Relaxed point defects in CdGeAs2 (Pna21)

Each is one defect in a periodic cell, named by the atoms that it adds and removes. Nearby atoms may have rearranged, and its site needn't be the most stable one. Unless it was free, the lattice is the bulk crystal's, which may come from another functional.

One As vacancy (As23Cd12Ge12, charge +3), relaxed in r2SCAN:
47
Lattice="-7.0802 0 6.817 0 -8.3836 6.817 7.0802 8.3836 6.817" pbc="T T T"
As 0.533 0.849 2.402
Ge -0.54 -1.101 3.391
As -0.442 -0.918 5.847
As 3.232 5.124 5.845
As -4.201 1.18 6.018
As -0.608 3.111 5.985
As -0.717 -5.391 6.11
As 2.884 1.131 6.163
Cd 0.624 -3.229 6.385
Cd -2.91 -1.017 6.679
Ge 0.519 1.107 6.781
Ge 4.095 3.106 6.868
As -3.174 -5.093 9.222
As 0.437 1.022 9.242
As -3.189 3.119 9.174
As -2.943 -1.167 9.339
As 3.924 3.208 9.293
As 0.686 5.363 9.381
As -6.44 -3.098 9.53
As 4.243 -1.121 9.519
As 4.208 7.257 9.475
Cd -4.232 -7.347 10.183
Cd -0.899 -5.658 10.242
Cd -0.681 3.242 10.245
Ge 3.012 5.246 10.188
Ge 3.657 -3.26 10.343
Ge -4.099 -3.125 10.261
Ge -0.879 -0.622 10.319
Cd 2.852 1.014 10.345
Cd 6.352 3.118 10.281
Cd -4.204 0.955 10.387
As -0.483 -0.884 12.648
As 3.084 5.131 12.62
As -0.367 7.412 12.645
As -3.921 -3.224 12.69
As -0.667 3.098 12.879
As 2.865 1.123 12.95
Ge -2.954 -5.255 13.543
Cd 0.717 -3.089 13.54
Ge -6.522 -7.336 13.603
Ge 0.523 1.121 13.618
Ge 4.017 3.144 13.601
Cd -2.883 -1.043 13.731
Cd 4.3 -1.003 13.669
Cd 0.681 5.223 13.697
As 0.412 0.998 16.05
Ge -0.444 -1.038 17.022

One As vacancy (As23Cd12Ge12, charge -3), relaxed in r2SCAN:
47
Lattice="-7.0802 0 6.817 0 -8.3836 6.817 7.0802 8.3836 6.817" pbc="T T T"
As 0.52 0.991 2.406
Ge -0.532 -1.014 3.373
As 3.071 5.093 5.712
As -0.388 -0.911 5.822
As 2.955 1.108 6.105
As -4.158 1.195 6.069
As -0.603 3.158 6.111
As -0.612 -5.137 6.159
Cd -2.873 -1.03 6.813
Ge 0.574 1.097 6.841
Ge 4.098 3.167 6.755
Cd 0.539 -2.951 7.42
As 0.339 0.593 9.242
As 3.873 3.205 9.227
As -3.168 -5.067 9.261
As -3.02 3.316 9.28
As -2.966 -1.169 9.425
As 4.309 -1.14 9.389
As 4.215 7.259 9.384
As -6.513 -3.058 9.487
As 0.68 5.316 9.519
Ge -0.52 -1.815 9.73
Ge 2.767 -3.046 10.009
Cd 2.799 0.895 10.225
Ge 3.039 5.257 10.179
Cd -4.14 -7.356 10.252
Cd -0.82 -5.409 10.324
Ge -4.18 -3.076 10.276
Cd -4.081 1.095 10.261
Cd -0.578 2.923 10.259
Cd 6.299 3.164 10.321
As -0.219 -0.931 12.235
As 3.123 5.145 12.633
As -0.435 7.509 12.686
As -4.1 -3.205 12.779
As 2.833 1.19 12.917
As -0.602 3.093 12.924
Cd -2.551 -1.098 13.513
Cd 4.128 -1.072 13.524
Ge -6.528 -7.207 13.586
Ge 4.082 3.142 13.611
Ge -2.992 -5.194 13.66
Cd 0.673 -2.952 13.659
Ge 0.453 0.999 13.697
Cd 0.676 5.3 13.652
As 0.479 1.044 16.193
Ge -0.483 -1.032 17.047

One As vacancy (As23Cd12Ge12, charge +1), relaxed in r2SCAN:
47
Lattice="-7.0802 0 6.817 0 -8.3836 6.817 7.0802 8.3836 6.817" pbc="T T T"
As 0.561 0.897 2.431
Ge -0.514 -1.083 3.387
As -0.497 -0.872 5.846
As 3.187 5.166 5.753
As -0.703 -5.362 6.066
As -4.196 1.127 6.058
As 2.879 1.13 6.112
As -0.613 3.138 6.101
Cd 0.619 -3.158 6.425
Ge 0.536 1.108 6.833
Ge 4.032 3.142 6.803
Cd -2.917 -1.048 6.922
As -3.132 -5.132 9.238
As -3.141 3.226 9.243
As 3.923 3.257 9.25
As 0.247 0.926 9.256
As 4.233 7.26 9.447
As -6.392 -3.072 9.516
As -2.756 -1.168 9.534
As 4.198 -1.085 9.484
As 0.674 5.358 9.466
Ge 2.99 -3.104 10.147
Ge -0.307 -1.3 10.118
Cd -4.204 -7.368 10.226
Ge -4.031 -3.111 10.236
Cd 2.742 1.064 10.181
Cd 6.375 3.128 10.211
Ge 3.02 5.274 10.217
Cd -0.843 -5.596 10.348
Cd -4.091 0.992 10.294
Cd -0.687 3.228 10.285
As -0.448 -0.91 12.571
As -3.924 -3.26 12.694
As 3.121 5.149 12.656
As -0.407 7.436 12.674
As 2.844 1.163 12.849
As -0.683 3.09 12.906
Ge -6.529 -7.307 13.62
Ge -2.991 -5.286 13.626
Cd 0.756 -2.983 13.638
Cd 4.212 -0.982 13.62
Ge 0.513 1.066 13.607
Ge 4.034 3.131 13.606
Cd -2.837 -1.04 13.674
Cd 0.679 5.23 13.671
As 0.443 0.966 16.054
Ge -0.519 -1.04 17.049

One As vacancy (As23Cd12Ge12, charge -1), loosely relaxed in r2SCAN:
47
Lattice="-7.0802 0 6.817 0 -8.3836 6.817 7.0802 8.3836 6.817" pbc="T T T"
Ge -0.158 -0.832 3.517
As 3.132 5.139 5.829
As -0.629 -5.339 5.945
As 2.796 1.129 5.946
As -0.481 -0.999 5.951
As -4.293 1.156 6.018
As -0.647 3.018 6.168
Cd 0.655 -3.213 6.781
Cd -2.971 -1.013 6.802
Ge 4.037 3.092 6.761
Ge 0.526 0.991 6.885
Ge 0.509 -7.226 7.096
As -3.021 -5.213 9.208
As 3.942 3.206 9.228
As 0.463 0.955 9.317
As -3.309 3.087 9.256
As 0.665 -3.027 9.449
As 4.247 -1.19 9.409
As -6.354 -3.019 9.509
As -2.999 -1.097 9.469
As 0.736 5.334 9.472
As 4.496 7.281 9.484
Cd -4.893 0.901 10.063
Cd 6.433 3.152 10.128
Cd -4.131 -7.451 10.195
Ge -4.015 -3.199 10.175
Ge 3.02 -3.165 10.195
Ge -0.617 -1.039 10.198
Cd -0.76 3.139 10.197
Ge 3.137 5.285 10.202
Cd 2.926 0.95 10.289
Cd -0.689 -5.073 10.388
As -3.947 -3.286 12.625
As -0.437 -0.933 12.642
As 3.057 5.104 12.645
As -0.344 7.542 12.646
As 2.926 1.123 12.919
As -0.679 3.09 12.854
Ge -3.048 -5.315 13.6
Cd 0.684 -3.124 13.636
Cd -2.905 -1.022 13.57
Ge 0.554 1.096 13.579
Ge 4.151 3.148 13.555
Cd 4.329 -1.067 13.659
Cd 0.601 5.305 13.666
As 0.484 0.938 16.018
Ge -0.488 -1.071 17.023

One As vacancy (As23Cd12Ge12, charge +2, atomic moments summing to 0.5 μB), loosely relaxed in r2SCAN:
47
Lattice="-7.0802 0 6.817 0 -8.3836 6.817 7.0802 8.3836 6.817" pbc="T T T"
As 0.538 0.884 2.427
Ge -0.542 -1.079 3.397
As 3.18 5.123 5.837
As -0.481 -0.861 5.854
As -4.193 1.151 6.033
As -0.595 3.147 6.046
As -0.7 -5.36 6.102
As 2.912 1.133 6.184
Cd 0.602 -3.159 6.431
Ge 0.548 1.128 6.835
Cd -2.924 -1.034 6.853
Ge 4.109 3.129 6.863
As -3.163 -5.112 9.222
As -3.278 3.154 9.171
As 0.29 0.969 9.255
As 3.931 3.227 9.294
As 0.662 5.338 9.44
As -6.441 -3.076 9.509
As -2.884 -1.14 9.461
As 4.237 -1.085 9.496
As 4.201 7.26 9.457
Ge -0.488 -1.187 10.103
Cd -4.226 -7.353 10.197
Ge -4.083 -3.099 10.214
Cd 2.725 1.052 10.245
Cd -0.777 3.206 10.234
Ge 3.009 5.254 10.207
Cd -0.868 -5.589 10.295
Ge 3.583 -3.207 10.325
Cd 6.372 3.131 10.264
Cd -4.175 0.946 10.413
As -0.467 -0.868 12.552
As 3.121 5.143 12.638
As -3.948 -3.24 12.662
As -0.38 7.435 12.656
As 2.871 1.132 12.882
As -0.651 3.098 12.873
Ge -2.967 -5.256 13.546
Ge -6.523 -7.314 13.621
Cd 0.663 -2.971 13.613
Cd 4.26 -1.012 13.641
Ge 0.535 1.09 13.586
Ge 4.027 3.13 13.598
Cd -2.823 -1.084 13.683
Cd 0.691 5.239 13.674
As 0.424 0.998 16.029
Ge -0.455 -1.028 17.03

One Cd vacancy (As24Cd11Ge12, charge -2), loosely relaxed in r2SCAN:
47
Lattice="-7.0802 0 6.817 0 -8.3836 6.817 7.0802 8.3836 6.817" pbc="T T T"
As 0.405 0.978 2.462
Ge -0.528 -1.073 3.386
As -0.43 -0.912 5.833
As 2.71 5.006 5.851
As -0.666 -5.313 6.056
As -4.255 1.131 6.05
As 2.937 1.056 6.117
As -0.56 3.247 6.245
Ge 4.032 3.163 6.744
Cd 0.685 -3.122 6.804
Cd -2.88 -1.03 6.817
Ge 0.556 1.123 6.785
As 0.426 0.967 9.24
As 3.956 3.235 9.226
As 0.714 5.403 9.215
As -3.063 -5.14 9.283
As -3.134 3.227 9.254
As 0.671 -3.029 9.438
As 4.219 7.21 9.432
As -6.398 -3.06 9.487
As 4.232 -1.154 9.452
As -2.852 -1.133 9.467
Cd -0.61 3.273 10.127
Cd -4.204 -7.382 10.197
Ge -4.039 -3.135 10.217
Ge 3.013 -3.145 10.239
Cd 6.391 3.132 10.22
Ge 2.969 5.232 10.182
Ge -0.503 -1.048 10.254
Cd -4.21 1.016 10.282
Cd 2.874 1.006 10.257
Cd -0.621 -5.173 10.413
As 3.106 5.124 12.644
As -3.939 -3.264 12.661
As -0.127 -1.112 12.682
As -0.542 7.424 12.671
As -0.684 3.104 12.814
As 2.843 1.143 12.927
Ge -6.601 -7.33 13.64
Ge -2.972 -5.295 13.605
Cd 4.011 -1.234 13.57
Cd -2.626 -1.115 13.602
Ge 0.465 1.08 13.588
Ge 4.068 3.125 13.631
Cd 0.652 5.257 13.64
As 0.417 0.954 16.055
Ge -0.501 -1.118 17.015

One Ge vacancy (As24Cd12Ge11, charge -4), loosely relaxed in r2SCAN:
47
Lattice="-7.0802 0 6.817 0 -8.3836 6.817 7.0802 8.3836 6.817" pbc="T T T"
As 0.386 0.709 2.059
Ge -0.474 -1.037 3.481
As 3.223 5.224 5.826
As -0.485 -0.987 5.945
As 2.848 1.19 6.023
As -0.598 3.058 5.957
As -0.633 -5.6 6.273
Cd 0.545 -3.323 6.737
Cd -3.047 -0.821 6.708
Ge 0.515 1.064 6.816
Ge 4.067 3.158 6.816
As -3.095 3.252 9.199
As -3.13 -5.126 9.252
As 0.475 0.908 9.267
As 4.042 3.26 9.292
As -2.896 -1.081 9.439
As 4.223 -1.135 9.422
As 0.676 5.251 9.387
As -6.442 -3.088 9.526
As 0.667 -3.141 9.467
As 4.238 7.264 9.507
Cd -0.577 -5.526 10.066
Cd -4.429 1.089 10.147
Ge -4.062 -3.108 10.198
Ge 3.032 -3.131 10.174
Ge -0.54 -1.136 10.17
Cd -0.673 3.102 10.249
Ge 3.005 5.261 10.214
Cd 2.925 1.034 10.305
Cd -4.227 -7.343 10.43
Cd 6.477 3.109 10.49
As -3.993 -3.237 12.644
As -0.419 -0.949 12.632
As 2.975 5.193 12.665
As -0.653 3.072 12.903
As 2.908 1.188 12.951
As -4.541 -7.068 13.059
Ge -2.986 -5.302 13.507
Cd 0.741 -3.167 13.551
Cd -2.891 -1.014 13.579
Ge 4.121 3.248 13.578
Cd 0.473 5.405 13.648
Cd 4.491 -0.948 13.653
Ge 0.555 1.068 13.662
As 0.403 0.863 16.098
Ge -0.532 -1.197 17.1
As -0.199 -0.669 19.433

One Ge vacancy (As24Cd12Ge11, charge -3, atomic moments summing to 0.6 μB), relaxed in r2SCAN:
47
Lattice="-7.0802 0 6.817 0 -8.3836 6.817 7.0802 8.3836 6.817" pbc="T T T"
As 0.369 0.716 2.082
Ge -0.498 -1.021 3.495
As 3.22 5.22 5.828
As -0.49 -1.002 5.961
As 2.857 1.172 6.02
As -0.576 3.064 5.992
As -0.697 -5.494 6.16
Cd -3.03 -0.796 6.736
Cd 0.63 -3.284 6.828
Ge 0.526 1.055 6.817
Ge 4.059 3.149 6.798
As -3.109 3.247 9.194
As -3.121 -5.145 9.272
As 0.448 0.907 9.267
As 3.997 3.262 9.266
As -2.915 -1.083 9.443
As 4.208 -1.135 9.421
As 0.672 5.264 9.408
As 0.654 -3.154 9.516
As -6.448 -3.074 9.525
As 4.233 7.27 9.493
Cd -0.579 -5.544 10.119
Cd -4.442 1.094 10.149
Ge -4.068 -3.115 10.192
Ge 3.034 -3.139 10.183
Ge -0.561 -1.134 10.171
Cd -0.692 3.107 10.239
Ge 3.005 5.276 10.208
Cd 2.903 1.032 10.281
Cd -4.216 -7.346 10.446
Cd 6.452 3.069 10.356
As -3.973 -3.249 12.641
As -0.42 -0.946 12.627
As 3.036 5.206 12.668
As 2.898 1.135 12.932
As -0.654 3.079 12.899
As -4.511 -7.053 13.054
Ge -2.961 -5.305 13.514
Cd 0.749 -3.149 13.576
Cd -2.885 -1.02 13.584
Cd 4.525 -0.979 13.639
Ge 0.547 1.066 13.649
Ge 4.059 3.182 13.618
Cd 0.53 5.401 13.658
As 0.432 0.851 16.083
Ge -0.547 -1.176 17.087
As -0.161 -0.642 19.414

One interstitial As atom (As25Cd12Ge12, charge +1), loosely relaxed in r2SCAN:
49
Lattice="-7.0802 0 6.817 0 -8.3836 6.817 7.0802 8.3836 6.817" pbc="T T T"
As 0.292 0.942 2.378
Ge -0.54 -1.128 3.308
As 0.513 -0.931 5.506
As 3.066 5.211 5.838
As -0.727 -5.305 6.035
As -0.701 3.112 6.11
Cd -1.925 -1.691 6.227
As -4.254 1.171 6.195
As 2.859 1.317 6.156
Ge 0.425 -7.294 6.806
Ge 4.107 3.267 6.813
Cd 0.677 -3.262 6.914
Ge 0.513 1.161 6.865
As -2.597 0.249 7.791
As 3.918 3.269 9.242
As -3.133 -5.159 9.261
As 0.406 0.937 9.297
As -3.162 3.361 9.292
As -6.492 -3.133 9.388
As 4.186 -1.062 9.407
As 0.602 -3.033 9.531
As 0.617 5.308 9.526
As 4.169 7.245 9.507
As -3.081 -0.954 9.881
Ge -4.173 -3.176 10.135
Ge 2.986 -3.01 10.213
Cd 2.86 1.051 10.248
Cd 6.342 3.104 10.215
Ge 2.974 5.239 10.203
Cd -4.197 -7.389 10.297
Cd -0.711 -5.232 10.295
Ge -0.591 -1.048 10.287
Cd -0.718 3.105 10.273
Cd -4.509 1.391 10.377
As -4.01 -3.24 12.594
As 3.175 5.108 12.637
As -0.5 7.464 12.639
As -0.474 -0.926 12.731
As 2.807 1.129 12.889
As -0.624 3.126 12.904
Cd -2.968 -0.96 13.563
Ge 4.024 3.066 13.63
Cd 0.712 5.343 13.582
Ge -3.047 -5.176 13.652
Cd 0.65 -3.118 13.703
Cd 4.159 -1.005 13.672
Ge 0.492 1.104 13.666
As 0.442 0.946 16.11
Ge -0.57 -1.069 17.01

One interstitial As atom (As25Cd12Ge12, charge +3), loosely relaxed in r2SCAN:
49
Lattice="-7.0802 0 6.817 0 -8.3836 6.817 7.0802 8.3836 6.817" pbc="T T T"
As 0.372 0.665 2.461
Ge -0.254 -1.632 3.15
As -1.75 0.741 4.002
As -0.523 -0.822 5.571
As 3.093 5.182 5.802
As -0.717 -5.338 6.001
As -4.255 1.143 6.135
As 2.865 1.18 6.1
As -0.696 3.093 6.173
Cd 0.667 -3.25 6.736
Ge 0.433 -7.327 6.793
Ge 0.554 1.086 6.822
Ge 4.041 3.191 6.774
Cd -2.895 -1.112 6.877
As -2.871 -5.146 9.247
As 0.455 0.955 9.243
As -3.174 3.292 9.239
As 3.954 3.311 9.216
As -6.15 -3.541 9.332
As 0.735 -2.906 9.343
As 4.46 7.109 9.42
As -2.904 -1.06 9.479
As 4.249 -1.084 9.453
As 0.69 5.284 9.493
Ge -3.899 -3.168 10.185
Ge 3.052 -3.042 10.182
Ge -0.556 -1.016 10.189
Cd 2.896 1.063 10.214
Cd 6.321 2.925 10.199
Cd -0.713 3.115 10.168
Cd -4.561 -6.886 10.322
Cd -4.237 1.133 10.31
Ge 3.013 5.259 10.268
Cd -0.465 -4.886 10.424
As -3.959 -3.17 12.608
As -0.443 -0.952 12.615
As -0.481 7.415 12.649
As 3.095 5.136 12.681
As -0.73 3.052 12.803
As 2.811 1.202 12.854
Cd 4.131 -0.934 13.54
Ge 0.474 1.084 13.538
Cd 0.614 5.19 13.519
Ge -3.09 -5.205 13.626
Cd -2.84 -0.983 13.647
Ge 4.057 3.127 13.609
Cd 0.707 -3.072 13.674
As 0.378 0.832 15.96
Ge -0.522 -1.148 17.024

One interstitial As atom (As25Cd12Ge12, charge -1), loosely relaxed in r2SCAN:
49
Lattice="-7.0802 0 6.817 0 -8.3836 6.817 7.0802 8.3836 6.817" pbc="T T T"
As 0.375 0.941 2.386
Ge -0.602 -1.113 3.29
As -0.288 -0.818 5.656
As 3.174 1.241 5.698
As 3.086 5.184 5.817
As -0.648 3.138 6.006
As -0.741 -5.259 6.111
As -4.204 1.146 6.13
Ge 0.843 1.245 6.409
Ge 4.134 3.215 6.737
Cd 0.562 -3.028 6.91
Cd -2.529 -0.735 7.043
As 1.255 0.112 8.447
As -0.917 0.799 9.177
As 3.87 3.273 9.191
As -3.23 -5.236 9.288
As -3.144 3.385 9.26
As -6.608 -3.179 9.423
As 4.138 7.259 9.408
As 0.484 -2.967 9.583
As -3.107 -1.418 9.565
As 4.138 -1.034 9.596
As 0.66 5.268 9.553
Cd -4.158 1.005 9.884
Cd -0.744 -5.238 10.192
Ge 2.886 -3.044 10.199
Ge 3.022 5.267 10.242
Cd -4.252 -7.43 10.312
Ge -4.331 -3.33 10.285
Cd 2.646 1.246 10.296
Cd 6.245 3.046 10.284
Cd -0.679 3.124 10.387
Ge -0.899 -1.178 10.555
As -4.076 -3.28 12.719
As 3.339 5.3 12.688
As -0.441 7.455 12.678
As -0.574 -0.983 12.944
As 2.76 1.184 12.897
As -0.559 3.179 12.997
Ge -6.586 -7.257 13.601
Cd 4.177 -0.981 13.588
Cd 0.879 5.368 13.631
Ge -3.021 -5.226 13.654
Cd 0.697 -3.159 13.732
Ge 0.44 1.087 13.708
Ge 3.97 3.16 13.656
Cd -3.113 -0.994 13.763
As 0.386 0.904 16.149
Ge -0.583 -1.141 17.051

One interstitial As atom (As25Cd12Ge12, charge -3), loosely relaxed in r2SCAN:
49
Lattice="-7.0802 0 6.817 0 -8.3836 6.817 7.0802 8.3836 6.817" pbc="T T T"
As 0.498 0.964 2.408
Ge -0.54 -1.021 3.365
As -0.425 -0.928 5.805
As 3.03 5.115 5.765
As -0.723 3.06 5.852
As -0.723 -5.278 6.057
As 2.951 1.151 6.172
Ge 0.544 1.129 6.665
Cd -2.882 -0.895 6.829
Ge 4.041 3.228 6.868
Cd 0.613 -3.126 6.979
As 2.628 -4.752 8.955
As 0.275 0.77 9.095
As -1.834 1.948 9.06
As -3.197 -5.114 9.169
As 3.849 3.289 9.304
As 0.718 5.545 9.291
As -3.191 -1.052 9.445
As 4.234 7.298 9.405
As -6.496 -3.041 9.47
As 4.139 -1.084 9.51
As 0.719 -2.959 9.614
Cd -0.678 -5.151 9.984
Ge -0.817 -1.214 10.078
Cd -4.201 -7.329 10.156
Ge -4.149 -3.128 10.192
Cd 2.661 1.084 10.22
Cd 6.32 3.204 10.241
Ge 3 5.37 10.184
Cd -4.099 1.357 10.409
Cd -0.657 3.732 10.502
As -4.042 -3.38 12.61
As -0.577 -0.839 12.562
As 3.122 5.212 12.62
As -4.268 -7.206 12.78
As 2.771 1.14 12.861
As -0.643 3.195 13.032
Cd 0.512 -3.101 13.404
Ge -6.584 -7.283 13.594
Cd 4.12 -1.092 13.579
Ge 0.425 1.108 13.609
Ge 3.983 3.141 13.553
Cd -2.942 -1.22 13.678
Cd 0.706 5.412 13.664
Ge -2.965 -5.377 13.792
As 0.429 1.078 16.049
Ge -0.581 -0.918 16.941
Ge -2.986 -3.393 17.188
As -0.507 -0.89 19.412

One interstitial As atom (As25Cd12Ge12, charge +2, atomic moments summing to 0.6 μB), loosely relaxed in r2SCAN:
49
Lattice="-7.0802 0 6.817 0 -8.3836 6.817 7.0802 8.3836 6.817" pbc="T T T"
As 0.356 0.698 2.473
Ge -0.245 -1.645 3.206
As -1.777 0.705 4.073
As -0.502 -0.867 5.665
As 3.102 5.181 5.804
As -0.722 -5.321 6.01
As -4.257 1.134 6.115
As 2.83 1.174 6.112
As -0.672 3.115 6.13
Cd 0.635 -3.193 6.734
Ge 0.439 -7.302 6.821
Ge 0.504 1.091 6.846
Ge 4.029 3.178 6.778
Cd -2.894 -1.098 6.899
As -2.872 -5.161 9.238
As -3.166 3.272 9.227
As 3.977 3.329 9.221
As -6.116 -3.53 9.266
As 0.475 0.958 9.27
As 0.736 -2.935 9.357
As 4.249 -1.1 9.44
As 4.448 7.154 9.432
As -2.889 -1.061 9.5
As 0.689 5.293 9.495
Ge -3.892 -3.179 10.166
Ge 3.054 -3.062 10.178
Ge -0.537 -1.028 10.193
Cd 2.93 1.072 10.205
Cd 6.363 2.988 10.208
Cd -0.711 3.115 10.172
Cd -4.539 -6.938 10.294
Cd -0.419 -5.026 10.326
Cd -4.259 1.12 10.314
Ge 3.022 5.288 10.256
As -3.985 -3.207 12.592
As -0.459 -0.947 12.623
As -0.489 7.45 12.648
As 3.091 5.151 12.671
As 2.808 1.208 12.845
As -0.742 3.059 12.804
Ge 0.468 1.091 13.535
Cd 0.601 5.216 13.478
Ge -3.064 -5.216 13.603
Cd -2.88 -1.014 13.623
Cd 4.127 -0.924 13.56
Ge 4.046 3.142 13.605
Cd 0.701 -3.063 13.672
As 0.357 0.856 15.961
Ge -0.521 -1.135 17.021

One interstitial As atom (As25Cd12Ge12, charge -2, atomic moments summing to 0.6 μB), relaxed in r2SCAN:
49
Lattice="-7.0802 0 6.817 0 -8.3836 6.817 7.0802 8.3836 6.817" pbc="T T T"
As 0.477 0.984 2.405
Ge -0.526 -1.017 3.375
As -0.398 -0.928 5.815
As 3.027 5.107 5.762
As -0.721 3.083 5.896
As -0.738 -5.284 6.053
As 2.925 1.17 6.12
Ge 0.542 1.126 6.702
Cd -2.857 -0.912 6.798
Ge 4.043 3.22 6.856
Cd 0.536 -3.153 7.04
As -1.871 1.989 8.93
As 0.285 0.802 9.15
As -3.229 -5.106 9.174
As 3.864 3.281 9.291
As 0.725 5.543 9.323
As -3.09 -1.075 9.426
As 4.246 7.301 9.408
As -6.482 -3.023 9.462
As 4.15 -1.079 9.511
As 0.721 -3.03 9.674
Cd -0.748 -5.181 10.018
Cd -4.21 -7.343 10.143
Ge -0.736 -1.203 10.132
Ge -4.147 -3.109 10.203
Cd 2.7 1.093 10.248
Cd 6.33 3.219 10.235
Ge 3.018 5.36 10.178
Cd -4.134 1.252 10.315
Cd -0.646 3.682 10.482
As -4.108 -3.32 12.627
As -0.576 -0.852 12.603
As 3.114 5.209 12.616
As -4.283 -7.232 12.762
As 2.777 1.137 12.881
As -0.648 3.176 13.015
Cd 0.534 -3.089 13.462
Ge -6.593 -7.285 13.583
Cd 4.117 -1.104 13.586
Ge 0.435 1.108 13.619
Ge 3.974 3.146 13.558
Ge -3.037 -5.322 13.657
Cd -2.962 -1.162 13.684
Cd 0.695 5.398 13.65
As -4.389 -4.729 15.742
As 0.427 1.086 16.052
Ge -0.576 -0.908 16.95
Ge -2.946 -3.373 17.204
As -0.515 -0.893 19.419

One interstitial Cd atom (As24Cd13Ge12, charge +2), relaxed in r2SCAN:
49
Lattice="-7.0802 0 6.817 0 -8.3836 6.817 7.0802 8.3836 6.817" pbc="T T T"
As 0.502 0.896 2.421
Ge -0.491 -1.104 3.38
As -0.408 -0.899 5.839
As -0.747 3.213 5.945
As 3.14 5.083 5.878
As -0.738 -5.455 5.999
As -4.191 1.122 6.076
As 2.823 1.13 6.102
Cd 0.509 -3.362 6.743
Ge 0.406 1.247 6.698
Cd -2.858 -1.07 6.828
Ge 4.09 3.085 6.833
Cd 1.827 -1.064 7.92
As -3.136 -5.164 9.237
As 0.425 0.927 9.193
As -3.054 3.201 9.254
As 3.97 3.217 9.264
As -6.403 -3.089 9.479
As 0.727 -3.053 9.513
As -2.887 -1.168 9.467
As 4.266 -1.16 9.529
As 0.731 5.317 9.479
As 4.257 7.232 9.473
Cd -0.691 -5.336 10.111
Ge -4.069 -3.162 10.199
Ge -0.589 -1.083 10.234
Cd 6.425 3.106 10.177
Ge 3.07 5.24 10.214
Cd -4.155 -7.394 10.258
Ge 3.117 -3.195 10.279
Cd -4.161 1.002 10.266
Cd 2.914 1.053 10.32
Cd -0.612 3.19 10.288
As 3.129 5.114 12.646
As -4.056 -3.268 12.65
As -0.322 -0.953 12.659
As -0.42 7.404 12.658
As 2.854 1.102 12.932
As -0.652 3.056 12.909
Ge -6.526 -7.363 13.618
Ge -3.051 -5.244 13.613
Cd -2.677 -1.148 13.599
Ge 4.027 3.102 13.616
Cd 0.692 5.232 13.65
Cd 0.713 -3.168 13.676
Cd 4.234 -1.066 13.656
Ge 0.536 1.087 13.655
As 0.488 0.929 16.081
Ge -0.439 -1.083 17.036

One interstitial Cd atom (As24Cd13Ge12, charge +1, atomic moments summing to 0.5 μB), relaxed in r2SCAN:
49
Lattice="-7.0802 0 6.817 0 -8.3836 6.817 7.0802 8.3836 6.817" pbc="T T T"
As 0.498 0.912 2.441
Ge -0.494 -1.098 3.388
As -0.41 -0.872 5.835
As 3.165 5.098 5.856
As -0.734 -5.453 6.008
As -4.187 1.128 6.092
As 2.887 1.116 6.082
Cd 0.483 -3.32 6.721
Ge 0.456 1.281 6.699
Cd -2.846 -1.062 6.842
Ge 4.097 3.091 6.817
Cd 1.818 -1.06 7.937
As -3.188 -5.178 9.223
As 0.384 0.913 9.209
As -3.055 3.212 9.243
As 3.977 3.217 9.256
As -6.403 -3.085 9.484
As 0.678 -3.097 9.507
As -2.856 -1.179 9.483
As 4.245 -1.152 9.523
As 0.731 5.298 9.472
As 4.255 7.23 9.462
Cd -0.746 -5.329 10.107
Ge -4.064 -3.159 10.203
Ge 3.078 -3.192 10.25
Cd 6.429 3.106 10.186
Ge 3.068 5.235 10.208
Cd -4.175 -7.415 10.274
Ge -0.559 -1.117 10.28
Cd -4.145 1 10.253
Cd 2.852 1.067 10.295
Cd -0.616 3.173 10.284
As 3.142 5.118 12.644
As -0.735 -5.149 12.735
As -4.064 -3.262 12.655
As -0.331 -0.97 12.699
As -0.386 7.402 12.669
As 2.867 1.099 12.91
As -0.635 3.058 12.908
Ge -6.524 -7.354 13.64
Ge -3.038 -5.23 13.605
Cd -2.687 -1.159 13.627
Cd 4.26 -1.058 13.643
Ge 4.024 3.095 13.609
Cd 0.743 -3.169 13.67
Ge 0.549 1.081 13.651
Cd 0.705 5.222 13.661
As 0.479 0.922 16.079
Ge -0.454 -1.098 17.04

One interstitial Ge atom (As24Cd12Ge13, charge +2), relaxed in r2SCAN:
49
Lattice="-7.0802 0 6.817 0 -8.3836 6.817 7.0802 8.3836 6.817" pbc="T T T"
As 0.48 0.905 2.443
Ge -0.499 -1.106 3.403
As 3.164 5.085 5.845
As -0.437 -0.879 5.873
As -0.729 -5.435 6.015
As -0.725 3.215 5.954
As -4.208 1.128 6.078
As 2.886 1.095 6.142
Cd 0.53 -3.324 6.734
Ge 0.458 1.257 6.677
Cd -2.897 -1.06 6.845
Ge 4.106 3.096 6.824
Ge 1.822 -0.977 7.968
As -3.173 -5.182 9.242
As 0.425 0.904 9.182
As -3.096 3.167 9.256
As 3.967 3.233 9.255
As -6.399 -3.082 9.489
As 0.702 -3.067 9.472
As -2.877 -1.183 9.48
As 4.224 -1.168 9.463
As 0.705 5.313 9.471
As 4.252 7.228 9.479
Cd -0.727 -5.324 10.124
Ge -4.068 -3.17 10.218
Ge 3.087 -3.209 10.241
Ge -0.573 -1.115 10.234
Cd 6.419 3.123 10.192
Ge 3.049 5.244 10.213
Cd -4.189 -7.416 10.259
Cd -4.187 0.952 10.296
Cd 2.907 1.06 10.307
Cd -0.654 3.199 10.28
As -0.257 -0.958 12.636
As 3.129 5.115 12.645
As -4.034 -3.266 12.668
As -0.406 7.403 12.655
As 2.887 1.107 12.924
As -0.632 3.055 12.899
Ge -6.539 -7.35 13.635
Ge -3.045 -5.258 13.62
Cd -2.614 -1.188 13.58
Ge 0.566 1.088 13.632
Ge 4.037 3.111 13.62
Cd 0.753 -3.166 13.668
Cd 4.25 -1.065 13.658
Cd 0.699 5.231 13.659
As 0.463 0.938 16.065
Ge -0.466 -1.067 17.031
